Relaxed structures from a DFT study of the C54 TiSi2(001) / 4 atomic planes of bcc Ta(110) / C54 TiSi2(001) junction

They can include metastable forms and reference structures, such as a clean host or a free molecule. Learned potentials proposed many of the starting structures, and made any amorphous part.

The stack (80 Si, 40 Ta and 40 Ti atoms), relaxed in r2SCAN under constraints:
160
Lattice="4.7296 0 0 -0.0569 16.5277 0 0 0 43" pbc="T T F"
Si 3.516 0.67 6.503
Ti 1.175 2.066 6.5
Si 3.564 3.462 6.503
Si 1.137 4.802 6.503
Ti 3.526 6.198 6.5
Si 1.185 7.593 6.503
Si 3.487 8.934 6.503
Ti 1.147 10.33 6.5
Si 3.536 11.725 6.503
Si 1.108 13.066 6.503
Ti 3.497 14.462 6.5
Si 1.157 15.857 6.503
Ti 0 0 8.637
Si 2.389 1.396 8.634
Si 4.691 2.736 8.634
Ti 2.351 4.132 8.637
Si 0.01 5.527 8.634
Si 2.312 6.868 8.634
Ti -0.028 8.264 8.637
Si 2.361 9.659 8.634
Si 4.662 11 8.634
Ti 2.322 12.396 8.637
Si -0.018 13.791 8.634
Si 2.283 15.132 8.634
Ti 2.347 0.003 10.774
Si 0.023 1.405 10.796
Si 2.304 2.724 10.798
Ti 4.71 4.128 10.763
Si 2.386 5.533 10.77
Si 4.667 6.863 10.769
Ti 2.343 8.268 10.764
Si 0.019 9.672 10.799
Si 2.3 10.99 10.795
Ti -0.024 12.392 10.774
Si 2.367 13.789 10.778
Si 4.628 15.135 10.778
Si 1.124 0.65 12.93
Si 1.176 3.472 12.938
Si 3.466 4.766 12.886
Ti 1.161 6.198 12.885
Si 3.586 7.629 12.887
Si 1.147 8.921 12.94
Si 1.198 11.744 12.927
Si 3.492 13.041 12.902
Ti 1.133 14.462 12.896
Si 3.503 15.882 12.903
Ti 3.504 2.065 12.97
Ti 3.548 10.329 12.969
Ti 3.531 6.196 14.951
Ti 3.494 14.461 14.983
Ti 0.911 2.067 15.055
Si 1.083 4.861 15.073
Si 1.248 7.53 15.078
Ti 1.412 10.327 15.055
Si 1.195 13.14 15.083
Si 1.067 15.776 15.092
Si 3.325 0.603 15.188
Si 3.356 3.526 15.183
Si 3.697 8.869 15.185
Si 3.725 11.791 15.184
Ta 0.134 0.361 17.292
Ta 2.571 2.072 17.347
Ta 0.133 3.775 17.307
Ta 2.423 5.328 17.32
Ta 4.626 7.082 17.323
Ta 2.191 8.634 17.311
Ta 4.482 10.34 17.346
Ta 2.19 12.052 17.287
Ta 4.615 13.604 17.35
Ta 2.388 15.339 17.359
Ta 2.417 0.415 19.673
Ta 0.053 2.074 19.669
Ta 2.39 3.731 19.662
Ta -0.009 5.372 19.66
Ta 2.317 7.041 19.668
Ta 4.652 8.677 19.661
Ta 2.274 10.344 19.665
Ta 4.651 11.998 19.669
Ta 2.309 13.631 19.675
Ta -0.028 15.312 19.683
Ta 4.683 7.019 21.946
Ta 4.721 0.432 21.969
Ta 2.322 2.072 21.967
Ta 4.658 3.73 21.96
Ta 2.295 5.388 21.956
Ta 2.346 8.7 21.954
Ta 0.004 10.333 21.96
Ta 2.381 11.987 21.964
Ta 0.003 13.654 21.969
Ta 2.338 15.291 21.961
Ta 2.289 0.475 24.31
Ta 4.579 2.029 24.322
Ta 2.141 3.731 24.283
Ta 4.578 5.443 24.337
Ta 2.267 6.992 24.27
Ta 0.04 8.728 24.28
Ta 2.465 10.279 24.343
Ta 0.173 11.991 24.284
Ta 2.465 13.697 24.318
Ta 0.03 15.249 24.306
Si 1.356 2.277 26.447
Si 1.387 5.201 26.442
Si 0.93 10.54 26.446
Si 0.958 13.462 26.445
Si 3.589 6.555 26.537
Si 3.46 9.192 26.547
Si 3.629 0.943 26.557
Ti 3.801 3.737 26.575
Ti 1.161 7.871 26.646
Ti 3.243 12.004 26.575
Si 3.407 14.801 26.551
Ti 1.124 16.135 26.679
Si 1.246 1.038 28.744
Si 3.536 2.332 28.692
Ti 1.208 3.739 28.66
Si 3.588 5.154 28.7
Si 1.152 6.45 28.727
Ti 3.522 7.87 28.734
Si 1.163 9.29 28.728
Si 3.457 10.588 28.703
Ti 1.107 12.003 28.661
Si 3.508 13.41 28.69
Si 1.069 14.703 28.743
Ti 3.494 16.134 28.745
Si 2.408 3.08 30.832
Si 4.689 4.399 30.834
Si 2.355 11.342 30.835
Si 4.636 12.66 30.832
Si 2.326 0.271 30.861
Ti 0.002 1.676 30.867
Ti 2.366 5.801 30.856
Si 0.027 7.197 30.852
Si 2.288 8.543 30.853
Ti 4.679 9.939 30.857
Ti 2.313 14.064 30.866
Si -0.012 15.468 30.861
Si 4.702 0.277 32.996
Ti 2.361 1.672 32.993
Si 0.021 3.068 32.996
Si 2.323 4.408 32.996
Ti -0.018 5.804 32.993
Si 2.372 7.2 32.996
Si 4.673 8.54 32.996
Ti 2.333 9.936 32.993
Si -0.007 11.332 32.996
Si 2.294 12.672 32.996
Ti -0.046 14.068 32.993
Si 2.343 15.463 32.996
Si 3.575 1.002 35.128
Si 1.147 2.342 35.128
Ti 3.537 3.738 35.13
Si 1.196 5.134 35.128
Si 3.498 6.474 35.128
Ti 1.158 7.87 35.13
Si 3.547 9.266 35.128
Si 1.119 10.606 35.128
Ti 3.508 12.002 35.13
Si 1.168 13.397 35.128
Si 3.47 14.738 35.128
Ti 1.129 16.134 35.13

The stack (80 Si, 40 Ta and 40 Ti atoms), relaxed in r2SCAN under constraints:
160
Lattice="4.7296 0 0 -0.0569 16.5277 0 0 0 43" pbc="T T F"
Si 3.516 0.67 6.503
Ti 1.175 2.066 6.5
Si 3.564 3.462 6.503
Si 1.137 4.802 6.503
Ti 3.526 6.198 6.5
Si 1.185 7.593 6.503
Si 3.487 8.934 6.503
Ti 1.147 10.33 6.5
Si 3.536 11.725 6.503
Si 1.108 13.066 6.503
Ti 3.497 14.462 6.5
Si 1.157 15.857 6.503
Ti 0 0 8.637
Si 2.389 1.396 8.634
Si 4.691 2.736 8.634
Ti 2.351 4.132 8.637
Si 0.01 5.527 8.634
Si 2.312 6.868 8.634
Ti -0.028 8.264 8.637
Si 2.361 9.659 8.634
Si 4.662 11 8.634
Ti 2.322 12.396 8.637
Si -0.018 13.791 8.634
Si 2.283 15.132 8.634
Si 0.025 9.64 10.746
Ti 2.348 0 10.773
Si 0.009 1.417 10.809
Si 2.29 2.735 10.811
Ti 4.701 4.14 10.786
Si 2.379 5.54 10.786
Si 4.66 6.875 10.779
Ti 2.33 8.271 10.754
Si 2.309 11.013 10.771
Ti -0.018 12.376 10.811
Si 2.378 13.762 10.82
Si 4.639 15.122 10.79
Si 1.133 0.69 12.933
Si 1.197 3.533 12.945
Si 3.482 4.813 12.947
Ti 1.143 6.228 12.914
Si 3.547 7.67 12.882
Si 1.154 8.985 12.909
Ti 3.569 10.327 12.853
Ti 1.137 14.451 12.948
Si 3.528 15.895 12.894
Ti 3.53 2.105 13.002
Si 1.19 11.577 12.968
Si 3.509 13.018 12.953
Ti 3.499 6.324 15.001
Si 3.043 9.02 15.042
Ti 3.199 14.562 15.004
Ti 1.295 2.115 15.066
Si 0.981 7.641 15.059
Ti 2.607 11.823 15.099
Si 0.985 15.918 15.074
Si 3.56 0.649 15.217
Si 3.624 3.584 15.233
Si 1.139 5.018 15.196
Si 0.214 10.567 15.245
Si 0.631 13.425 15.315
Ta 4.39 8.544 17.244
Ta 2.039 0.366 17.343
Ta 1.989 3.701 17.343
Ta 2.01 6.923 17.345
Ta 2.057 10.227 17.311
Ta 4.439 12.012 17.334
Ta 4.319 2.042 17.391
Ta 4.355 5.246 17.404
Ta 4.413 15.3 17.35
Ta 2.124 13.622 17.475
Ta 2.042 8.645 19.645
Ta 4.396 10.27 19.641
Ta 4.424 0.381 19.716
Ta 2.034 2.035 19.72
Ta 4.384 3.682 19.719
Ta 2.024 5.317 19.698
Ta 4.394 7.004 19.667
Ta 2.052 11.92 19.692
Ta 4.401 13.595 19.695
Ta 2.025 15.28 19.727
Ta 2.047 0.386 22.011
Ta 4.375 2.028 22.009
Ta 1.989 3.696 22.003
Ta 4.357 5.365 21.987
Ta 2.024 6.995 21.97
Ta 4.417 8.661 21.965
Ta 2.08 10.284 21.966
Ta 4.448 11.93 21.975
Ta 2.065 13.594 21.995
Ta 4.395 15.24 22.006
Ta 4.356 0.424 24.348
Ta 4.205 3.696 24.314
Ta 4.329 6.959 24.294
Ta 2.097 8.689 24.304
Ta 2.233 11.951 24.305
Ta 4.526 13.645 24.347
Ta 2.094 15.192 24.33
Ta 1.92 1.987 24.358
Ta 1.914 5.41 24.368
Ta 4.522 10.241 24.37
Si 3.415 2.248 26.48
Si 3.452 5.172 26.47
Si 2.992 10.512 26.471
Si 3.013 13.429 26.471
Si 0.956 0.921 26.593
Ti 1.134 3.708 26.604
Si 0.925 6.531 26.56
Si 0.795 9.164 26.575
Ti 0.572 11.975 26.601
Si 0.732 14.778 26.573
Ti 3.227 7.843 26.672
Ti 3.175 16.106 26.709
Si 0.866 2.305 28.723
Ti 3.267 3.711 28.691
Si 0.918 5.127 28.728
Si 0.787 10.559 28.729
Ti 3.167 11.973 28.689
Si 0.838 13.381 28.717
Si 3.304 1.008 28.774
Si 3.211 6.422 28.754
Ti 0.851 7.841 28.763
Si 3.221 9.26 28.756
Si 3.13 14.672 28.772
Ti 0.824 16.104 28.775
Si 4.387 0.243 30.891
Ti 2.062 1.648 30.898
Si 4.466 3.052 30.863
Si 2.018 4.371 30.864
Ti 4.424 5.773 30.885
Si 2.086 7.169 30.882
Si 4.348 8.515 30.883
Ti 2.009 9.911 30.885
Si 4.414 11.312 30.864
Si 1.966 12.632 30.861
Ti 4.373 14.035 30.896
Si 2.049 15.439 30.891
Si 2.032 0.248 33.027
Ti 4.421 1.644 33.025
Si 2.08 3.039 33.027
Si 4.382 4.38 33.027
Ti 2.042 5.776 33.025
Si 4.431 7.171 33.027
Si 2.003 8.512 33.027
Ti 4.392 9.908 33.025
Si 2.052 11.303 33.027
Si 4.354 12.644 33.027
Ti 2.013 14.039 33.025
Si 4.403 15.435 33.027
Si 0.905 0.973 35.159
Si 3.207 2.314 35.159
Ti 0.867 3.71 35.161
Si 3.256 5.105 35.159
Si 0.828 6.446 35.159
Ti 3.217 7.842 35.161
Si 0.877 9.237 35.159
Si 3.178 10.578 35.159
Ti 0.838 11.973 35.161
Si 3.227 13.369 35.159
Si 0.799 14.71 35.159
Ti 3.189 16.105 35.161

The stack (80 Si, 40 Ta and 40 Ti atoms), relaxed in r2SCAN under constraints:
160
Lattice="4.7296 0 0 -0.0569 16.5277 0 0 0 43" pbc="T T F"
Si 3.516 0.67 6.503
Ti 1.175 2.066 6.5
Si 3.564 3.462 6.503
Si 1.137 4.802 6.503
Ti 3.526 6.198 6.5
Si 1.185 7.593 6.503
Si 3.487 8.934 6.503
Ti 1.147 10.33 6.5
Si 3.536 11.725 6.503
Si 1.108 13.066 6.503
Ti 3.497 14.462 6.5
Si 1.157 15.857 6.503
Ti 0 0 8.637
Si 2.389 1.396 8.634
Si 4.691 2.736 8.634
Ti 2.351 4.132 8.637
Si 0.01 5.527 8.634
Si 2.312 6.868 8.634
Ti -0.028 8.264 8.637
Si 2.361 9.659 8.634
Si 4.662 11 8.634
Ti 2.322 12.396 8.637
Si -0.018 13.791 8.634
Si 2.283 15.132 8.634
Si 0.006 9.666 10.747
Ti 2.361 0.001 10.78
Si 0.034 1.407 10.805
Si 2.321 2.731 10.821
Ti 0.001 4.137 10.788
Si 2.413 5.537 10.789
Si 4.703 6.868 10.782
Ti 2.351 8.278 10.758
Si 2.256 11.002 10.764
Ti 4.661 12.383 10.765
Si 2.348 13.792 10.816
Si 4.628 15.118 10.783
Ti 3.467 10.309 12.845
Si 1.174 0.676 12.932
Ti 1.211 6.245 12.936
Si 3.579 7.639 12.878
Si 1.091 8.991 12.882
Si 3.505 15.867 12.894
Ti 3.559 2.105 13.005
Si 1.232 3.528 12.96
Si 3.516 4.805 12.952
Si 1.154 11.607 12.982
Si 3.376 12.959 12.96
Ti 1.087 14.394 12.957
Ti 3.506 6.33 14.998
Si 3.939 8.99 15.032
Ti 3.774 14.522 15.007
Ti 1.065 2.096 15.065
Si 1.354 7.743 15.064
Ti 4.368 11.769 15.129
Si 1.295 15.87 15.067
Si 3.511 0.619 15.205
Si 3.522 3.561 15.232
Si 1.14 4.994 15.225
Si 2.018 10.485 15.221
Si 1.6 13.39 15.339
Ta 0.316 0.283 17.313
Ta 0.373 6.81 17.325
Ta 2.68 8.458 17.287
Ta 0.234 10.13 17.311
Ta 2.542 11.921 17.319
Ta 2.768 1.961 17.394
Ta 0.385 3.593 17.39
Ta 2.744 5.139 17.381
Ta 2.552 15.214 17.365
Ta 0.122 13.545 17.49
Ta 0.278 8.553 19.627
Ta 2.647 10.189 19.649
Ta 2.686 0.29 19.717
Ta 0.323 1.932 19.735
Ta 2.687 3.585 19.725
Ta 0.314 5.233 19.703
Ta 2.661 6.891 19.673
Ta 0.253 11.823 19.689
Ta 2.622 13.504 19.697
Ta 0.262 15.192 19.73
Ta 0.367 0.291 22.022
Ta 2.69 1.938 22.008
Ta 0.283 3.606 22.009
Ta 2.606 5.263 21.996
Ta 0.223 6.919 21.971
Ta 2.595 8.559 21.968
Ta 0.263 10.186 21.96
Ta 2.662 11.854 21.982
Ta 0.328 13.493 21.993
Ta 2.693 15.151 22.006
Ta 0.39 1.898 24.345
Ta 2.587 3.659 24.344
Ta 2.439 6.911 24.306
Ta 2.567 10.16 24.301
Ta 0.347 11.896 24.303
Ta 0.48 15.161 24.317
Ta 2.824 0.342 24.363
Ta 0.151 5.213 24.353
Ta 0.149 8.615 24.37
Ta 2.768 13.447 24.38
Si 1.315 0.103 26.48
Si 1.66 5.452 26.475
Si 1.69 8.366 26.471
Si 1.229 13.709 26.478
Si 3.771 1.447 26.588
Si 3.935 4.113 26.588
Ti 4.105 6.906 26.606
Si 3.889 9.725 26.569
Si 3.764 12.356 26.575
Ti 3.543 15.173 26.61
Ti 1.488 2.777 26.713
Ti 1.463 11.039 26.676
Si 3.869 0.051 28.724
Si 3.84 5.503 28.724
Ti 1.511 6.909 28.692
Si 3.892 8.324 28.731
Si 3.761 13.756 28.735
Ti 1.411 15.172 28.695
Si 1.431 1.346 28.778
Ti 3.855 2.777 28.781
Si 1.549 4.209 28.776
Si 1.455 9.619 28.759
Ti 3.826 11.038 28.767
Si 1.466 12.458 28.759
Ti 2.674 0.706 30.902
Si 0.349 2.111 30.896
Si 2.63 3.443 30.895
Ti 0.306 4.847 30.901
Si 2.712 6.25 30.866
Si 0.263 7.57 30.868
Ti 2.67 8.971 30.889
Si 0.331 10.367 30.886
Si 2.593 11.714 30.887
Ti 0.254 13.109 30.889
Si 2.659 14.511 30.869
Si 0.211 15.831 30.866
Ti 0.314 0.711 33.029
Si 2.703 2.106 33.031
Si 0.276 3.447 33.031
Ti 2.665 4.843 33.029
Si 0.324 6.238 33.031
Si 2.626 7.579 33.031
Ti 0.286 8.974 33.029
Si 2.675 10.37 33.031
Si 0.247 11.711 33.031
Ti 2.636 13.106 33.029
Si 0.296 14.502 33.031
Si 2.598 15.843 33.031
Si 1.528 0.04 35.163
Si 3.83 1.381 35.163
Ti 1.489 2.777 35.166
Si 3.879 4.172 35.163
Si 1.451 5.513 35.163
Ti 3.84 6.908 35.166
Si 1.5 8.304 35.163
Si 3.801 9.645 35.163
Ti 1.461 11.04 35.166
Si 3.85 12.436 35.163
Si 1.422 13.777 35.163
Ti 3.812 15.172 35.166

One of the parted halves (40 Si, 40 Ta and 20 Ti atoms), relaxed in r2SCAN with the first 24 atoms held:
100
Lattice="4.7296 0 0 -0.0569 16.5277 0 0 0 43" pbc="T T F"
Si 3.516 0.67 6.503
Ti 1.175 2.066 6.5
Si 3.564 3.462 6.503
Si 1.137 4.802 6.503
Ti 3.526 6.198 6.5
Si 1.185 7.593 6.503
Si 3.487 8.934 6.503
Ti 1.147 10.33 6.5
Si 3.536 11.725 6.503
Si 1.108 13.066 6.503
Ti 3.497 14.462 6.5
Si 1.157 15.857 6.503
Ti 0 0 8.637
Si 2.389 1.396 8.634
Si 4.691 2.736 8.634
Ti 2.351 4.132 8.637
Si 0.01 5.527 8.634
Si 2.312 6.868 8.634
Ti -0.028 8.264 8.637
Si 2.361 9.659 8.634
Si 4.662 11 8.634
Ti 2.322 12.396 8.637
Si -0.018 13.791 8.634
Si 2.283 15.132 8.634
Ti 2.346 0.003 10.775
Si 0.021 1.404 10.798
Si 2.303 2.724 10.8
Ti 4.71 4.128 10.764
Si 2.384 5.532 10.77
Si 4.668 6.864 10.77
Ti 2.342 8.268 10.764
Si 0.019 9.671 10.799
Si 2.301 10.991 10.797
Ti -0.024 12.393 10.775
Si 2.366 13.788 10.779
Si 4.628 15.135 10.779
Si 1.123 0.651 12.931
Si 1.175 3.474 12.94
Si 3.466 4.767 12.888
Ti 1.161 6.198 12.886
Si 3.586 7.629 12.888
Si 1.147 8.922 12.939
Si 1.199 11.745 12.93
Si 3.493 13.043 12.905
Ti 1.132 14.462 12.898
Si 3.502 15.881 12.904
Ti 3.502 2.066 12.973
Ti 3.55 10.33 12.972
Ti 3.525 6.198 14.955
Ti 3.497 14.462 14.989
Ti 0.911 2.069 15.055
Si 1.08 4.861 15.079
Si 1.241 7.536 15.078
Ti 1.411 10.327 15.054
Si 1.196 13.141 15.092
Si 1.07 15.783 15.091
Si 3.326 0.605 15.19
Si 3.356 3.528 15.187
Si 3.697 8.869 15.186
Si 3.727 11.79 15.19
Ta 0.135 0.357 17.292
Ta 0.133 3.766 17.312
Ta 2.429 5.318 17.326
Ta 4.624 7.076 17.326
Ta 2.19 8.628 17.312
Ta 2.187 12.038 17.292
Ta 2.57 2.065 17.352
Ta 4.483 10.329 17.352
Ta 4.606 13.59 17.359
Ta 2.388 15.333 17.359
Ta 2.423 0.407 19.665
Ta 0.067 2.061 19.673
Ta 2.41 3.724 19.656
Ta 0.001 5.361 19.658
Ta 2.323 7.033 19.658
Ta 4.644 8.67 19.656
Ta 2.256 10.333 19.672
Ta 4.629 11.988 19.665
Ta 2.298 13.619 19.672
Ta -0.033 15.303 19.672
Ta 0.01 0.414 21.995
Ta 2.373 2.068 21.976
Ta -0.004 3.717 21.985
Ta 2.349 5.374 21.97
Ta 4.704 7.021 21.97
Ta 2.327 8.677 21.985
Ta 4.679 10.327 21.976
Ta 2.312 11.98 21.995
Ta 4.679 13.637 21.979
Ta 2.316 15.285 21.979
Ta 2.363 0.412 24.197
Ta -0.002 2.07 24.202
Ta 2.351 3.724 24.195
Ta 4.708 5.373 24.196
Ta 2.344 7.021 24.196
Ta -0.029 8.67 24.195
Ta 2.325 10.324 24.202
Ta -0.04 11.982 24.197
Ta 2.316 13.637 24.205
Ta -0.051 15.284 24.205

One of the parted halves (40 Si and 20 Ti atoms), relaxed in r2SCAN with the first 24 atoms held:
60
Lattice="4.7296 0 0 -0.0569 16.5277 0 0 0 43" pbc="T T F"
Si 4.702 0.277 32.996
Ti 2.361 1.672 32.993
Si 0.021 3.068 32.996
Si 2.323 4.408 32.996
Ti -0.018 5.804 32.993
Si 2.372 7.2 32.996
Si 4.673 8.54 32.996
Ti 2.333 9.936 32.993
Si -0.007 11.332 32.996
Si 2.294 12.672 32.996
Ti -0.046 14.068 32.993
Si 2.343 15.463 32.996
Si 3.575 1.002 35.128
Si 1.147 2.342 35.128
Ti 3.537 3.738 35.13
Si 1.196 5.134 35.128
Si 3.498 6.474 35.128
Ti 1.158 7.87 35.13
Si 3.547 9.266 35.128
Si 1.119 10.606 35.128
Ti 3.508 12.002 35.13
Si 1.168 13.397 35.128
Si 3.47 14.738 35.128
Ti 1.129 16.134 35.13
Si 3.567 1.105 26.593
Si 1.156 2.24 26.594
Ti 3.538 3.742 26.607
Si 1.191 5.239 26.595
Si 3.506 6.388 26.593
Ti 1.158 7.873 26.601
Si 3.539 9.355 26.594
Si 1.126 10.512 26.596
Ti 3.509 11.999 26.604
Si 1.161 13.492 26.593
Si 3.477 14.635 26.595
Ti 1.129 16.132 26.607
Si 1.21 1 28.736
Si 3.514 2.346 28.735
Ti 1.173 3.74 28.677
Si 3.561 5.136 28.734
Si 1.134 6.48 28.736
Ti 3.523 7.872 28.686
Si 1.183 9.265 28.735
Si 3.484 10.607 28.734
Ti 1.144 12.002 28.682
Si 3.533 13.394 28.736
Si 1.106 14.739 28.735
Ti 3.494 16.134 28.678
Si 2.334 0.264 30.853
Ti -0.004 1.672 30.864
Si 2.388 3.081 30.853
Si 4.683 4.396 30.852
Ti 2.347 5.804 30.864
Si 0.01 7.212 30.855
Si 2.304 8.528 30.855
Ti -0.033 9.936 30.864
Si 2.361 11.344 30.853
Si 4.656 12.66 30.854
Ti 2.318 14.068 30.864
Si -0.019 15.476 30.852
